Computed properties of CaMgSbH (P4/nmm)

This crystal was modelled from BaMgBiH (P4/nmm; itself a constructed crystal) by replacing Ba by Ca, then replacing Bi by Sb.

Structure relaxed by HSE06 in our DFT code. Relaxed separately: r2SCAN (our DFT code), LDA+SOC (our DFT code) and the machine-learned potential PET-OMAD-S.

Computing times, on virtual CPUs of a shared AMD EPYC server
Method | k-points | One run
HSE06 (our DFT code) | 6×6×3 | 47 s on 2 CPUs
HSE06 (VASP) | 4×4×2 | not given
r2SCAN (our DFT code) | 6×6×3 | 24 s on 1 CPU
LDA+SOC (our DFT code) | 6×6×3 | 36 s on 1 CPU
mBJ (VASP) | 6×6×3 | not given
TPSSh (VASP) | 4×4×2 | not given
PET-OMAD-S | n/a | under 1 s on 1 CPU
One run is the wall time to compute the 8-atom cell from scratch, at fixed geometry with those k-points, plus any analysis of its bands, orbitals and charges, which differs between methods. Semilocal runs correct the energies, forces and stresses of HSE06 (VASP) and TPSSh (VASP) for a coarse k-mesh, and a single run's time leaves them out.

The crystal is tetragonal, P4/nmm (No. 129, origin choice 1), with a = 4.374 Å, c = 8.799 Å. Its sites are H 2b (0, 0, 1/2); Mg 2a (0, 0, 0); Ca 2c (1/2, 0, 0.386); Sb 2c (0, 1/2, 0.207).

At 0 K, HSE06 finds no imaginary vibration at the zone centre.

Property | Method and value
Band gap (eV) | HSE06 gives 0.78, r2SCAN gives 0.69, LDA+SOC gives 0.00
Formation energy (eV/atom) | HSE06 gives −0.710, r2SCAN gives −0.750, LDA+SOC gives −0.723, PET-OMAD-S gives −0.674
Volume per atom (Å³) | HSE06 gives 21.04, r2SCAN gives 21.07, LDA+SOC gives 19.45, PET-OMAD-S gives 20.26
Bulk modulus (GPa) | LDA+SOC gives 46, PET-OMAD-S gives 39
Harmonic-mean electron mass (m_e) | r2SCAN gives 0.362
Harmonic-mean hole mass (m_e) | r2SCAN gives 0.46
Shear modulus (GPa) | LDA+SOC gives 31, PET-OMAD-S gives 23
Debye temperature from elasticity (K) | LDA+SOC gives 342, PET-OMAD-S gives 295

In HSE06 the gap is indirect; the valence edge is mainly Sb p. rMGGAC in the program VASP has no result, as it failed a test of convergence.